Relaxed surfaces of ZrO2 (P4/nmm)

Miller indices refer to the conventional cell with roughly a = 3.5 Å, c = 5.3 Å. A slab's termination, or an adsorbate's site, needn't be the most stable one. Unless it was free, the lattice is the bulk crystal's, which may come from another functional.

A (100) slab (20 O and 10 Zr atoms), relaxed in r2SCAN with the first 12 atoms held:
30
Lattice="3.4275 0 0 0 5.3489 0 0 0 30.4238" pbc="T T F"
O 2.571 0 12.641
O 0.857 2.026 12.641
Zr 0.857 4.085 12.641
O 0.857 0 14.355
Zr 2.571 1.264 14.355
O 2.571 3.323 14.355
O 2.571 0 16.069
O 0.857 2.026 16.069
Zr 0.857 4.085 16.069
O 0.857 0 17.783
Zr 2.571 1.264 17.783
O 2.571 3.323 17.783
O 0.857 1.017 6.706
Zr 2.571 1.444 7.598
O 2.571 3.392 7.954
O 2.571 0.076 9.097
Zr 0.857 3.997 9.269
O 0.857 1.986 9.463
Zr 2.571 1.275 10.931
O 0.857 5.305 10.903
O 2.571 3.351 10.966
O 2.571 0.044 19.521
O 0.857 1.998 19.458
Zr 0.857 4.074 19.493
O 2.571 3.363 20.961
Zr 2.571 1.352 21.155
O 0.857 5.273 21.327
O 0.857 1.957 22.47
Zr 0.857 3.905 22.826
O 2.571 4.332 23.718
